Relaxed crystal structures

KAs4O6(N3) (P6/mmm), relaxed in r2SCAN+rVV10:
{"group": "P6/mmm", "cell": {"a": 5.222, "c": 9.263}, "sites": [["K", "1a", 0, 0, 0], ["As", "4h", "1/3", "2/3", 0.2724], ["O", "6i", 0.5, 0, 0.1675], ["N", "1b", 0, 0, 0.5], ["N", "2e", 0, 0, 0.3729]]}
